Relaxed structures from a DFT study of an SnS-type monolayer of GeS; at +4% biaxial strain

They can include metastable forms, forms that only their symmetry keeps from distorting, and reference structures, such as a clean host or a free molecule. Many lattices were held, and may come from another functional.

A free-standing sheet (2 Ge and 2 S atoms), relaxed in r2SCAN+rVV10:
4
Lattice="4.7798 0 0 0 3.6763 0 0 0 17" pbc="T T F"
S 0.217 0 7.347
Ge 2.607 1.838 7.411
Ge 0.217 0 9.589
S 2.607 1.838 9.653

A free-standing sheet (2 Ge and 2 S atoms), relaxed in r2SCAN+rVV10:
4
Lattice="4.7798 0 0 0 3.6763 0 0 0 17" pbc="T T F"
Ge 3.01 1.838 7.193
S 4.596 0 7.505
S 2.205 1.838 9.453
Ge 0.618 0 9.765

A free-standing sheet (2 Ge and 2 S atoms), relaxed in r2SCAN+rVV10:
4
Lattice="4.7798 0 0 0 3.6763 0 0 0 17" pbc="T T F"
Ge 1.961 1.838 7.157
S 0.349 0 7.489
S 2.475 1.838 9.511
Ge 0.864 0 9.843

A free-standing sheet (2 Ge and 2 S atoms), relaxed in r2SCAN+rVV10:
4
Lattice="4.7798 0 0 0 3.6763 0 0 0 17" pbc="T T F"
Ge 2.607 2.097 7.376
S 0.217 3.417 7.419
Ge 0.217 0.259 9.624
S 2.607 1.579 9.581

A free-standing sheet (2 Ge and 2 S atoms), relaxed in r2SCAN+rVV10 while held at one point of the path of reversal:
4
Lattice="4.7798 0 0 0 3.6763 0 0 0 17" pbc="T T F"
Ge 1.961 1.838 7.137
S 0.349 0 7.468
S 2.475 1.839 9.49
Ge 0.864 3.676 9.822

A free-standing sheet (2 Ge and 2 S atoms), relaxed in r2SCAN:
4
Lattice="4.8777 0 0 0 3.6767 0 0 0 17" pbc="T T F"
S 0.222 0 7.341
Ge 2.661 1.838 7.431
Ge 0.222 0 9.569
S 2.661 1.838 9.659

A free-standing sheet (2 Ge and 2 S atoms), relaxed in r2SCAN:
4
Lattice="4.8777 0 0 0 3.6767 0 0 0 17" pbc="T T F"
Ge 3.091 1.839 7.193
S 4.671 0 7.519
S 2.231 1.838 9.439
Ge 0.65 0 9.765

A free-standing sheet (2 Ge and 2 S atoms), relaxed in r2SCAN:
4
Lattice="4.8777 0 0 0 3.6767 0 0 0 17" pbc="T T F"
Ge 1.988 1.838 7.157
S 0.382 0 7.485
S 2.501 1.838 9.515
Ge 0.894 0 9.843

A free-standing sheet (2 Ge and 2 S atoms), relaxed in r2SCAN:
4
Lattice="4.8777 0 0 0 3.6767 0 0 0 17" pbc="T T F"
Ge 2.661 2.136 7.391
S 0.222 3.379 7.436
Ge 0.222 0.298 9.609
S 2.661 1.54 9.564

A free-standing sheet (2 Ge and 2 S atoms), relaxed in r2SCAN while held at one point of the path of reversal:
4
Lattice="4.8777 0 0 0 3.6767 0 0 0 17" pbc="T T F"
Ge 1.984 1.838 7.134
S 0.379 0 7.466
S 2.503 1.839 9.492
Ge 0.898 3.676 9.824

A free-standing sheet (2 Ge and 2 S atoms), relaxed in PBEsol:
4
Lattice="4.1926 0 0 0 3.8856 0 0 0 17" pbc="T T F"
S 0.191 0 7.322
Ge 2.287 1.943 7.364
Ge 0.191 0 9.636
S 2.287 1.943 9.678

A free-standing sheet (2 Ge and 2 S atoms), relaxed in PBEsol:
4
Lattice="4.1926 0 0 0 3.8856 0 0 0 17" pbc="T T F"
Ge 2.522 1.942 7.268
S 4.149 0 7.371
S 2.052 1.943 9.587
Ge 0.425 0 9.691

A free-standing sheet (2 Ge and 2 S atoms), relaxed in PBEsol:
4
Lattice="4.1926 0 0 0 3.8856 0 0 0 17" pbc="T T F"
S 0.287 0 7.346
Ge 1.97 1.943 7.296
Ge 0.507 0 9.704
S 2.191 1.943 9.654

A free-standing sheet (2 Ge and 2 S atoms), relaxed in PBEsol:
4
Lattice="4.1926 0 0 0 3.8856 0 0 0 17" pbc="T T F"
Ge 2.287 2.114 7.335
S 0.191 3.715 7.355
S 2.287 1.772 9.645
Ge 0.191 0.171 9.665

A free-standing sheet (2 Ge and 2 S atoms), relaxed in PBEsol while held at one point of the path of reversal:
4
Lattice="4.1926 0 0 0 3.8856 0 0 0 17" pbc="T T F"
S 0.286 0.002 7.326
Ge 1.97 1.941 7.275
S 2.191 1.944 9.633
Ge 0.508 3.885 9.683

A free-standing sheet (2 Ge and 2 S atoms), relaxed in LDA:
4
Lattice="4.1232 0 0 0 3.8635 0 0 0 17" pbc="T T F"
S 0.187 0 7.331
Ge 2.249 1.932 7.36
Ge 0.187 0 9.64
S 2.249 1.932 9.669

A free-standing sheet (2 Ge and 2 S atoms), relaxed in LDA:
4
Lattice="4.1232 0 0 0 3.8635 0 0 0 17" pbc="T T F"
Ge 2.469 1.931 7.275
S 4.091 0.001 7.372
S 2.029 1.932 9.586
Ge 0.407 0 9.684

A free-standing sheet (2 Ge and 2 S atoms), relaxed in LDA:
4
Lattice="4.1232 0 0 0 3.8635 0 0 0 17" pbc="T T F"
Ge 1.964 1.932 7.305
S 0.264 0 7.353
S 2.173 1.932 9.647
Ge 0.473 0 9.695

A free-standing sheet (2 Ge and 2 S atoms), relaxed in LDA:
4
Lattice="4.1232 0 0 0 3.8635 0 0 0 17" pbc="T T F"
Ge 2.249 2.097 7.333
S 0.187 3.699 7.362
S 2.249 1.767 9.638
Ge 0.187 0.165 9.667

A free-standing sheet (2 Ge and 2 S atoms), relaxed in LDA while held at one point of the path of reversal:
4
Lattice="4.1232 0 0 0 3.8635 0 0 0 17" pbc="T T F"
S 0.264 0.002 7.332
Ge 1.965 1.928 7.285
S 2.173 1.933 9.627
Ge 0.472 0 9.673

A free-standing sheet (2 Ge and 2 S atoms), relaxed in LDA while held at one point of the path of reversal:
4
Lattice="4.1232 0 0 0 3.8635 0 0 0 17" pbc="T T F"
Ge 2.249 2.099 7.311
S 0.187 3.698 7.342
Ge 0.187 0.164 9.647
S 2.249 1.766 9.617
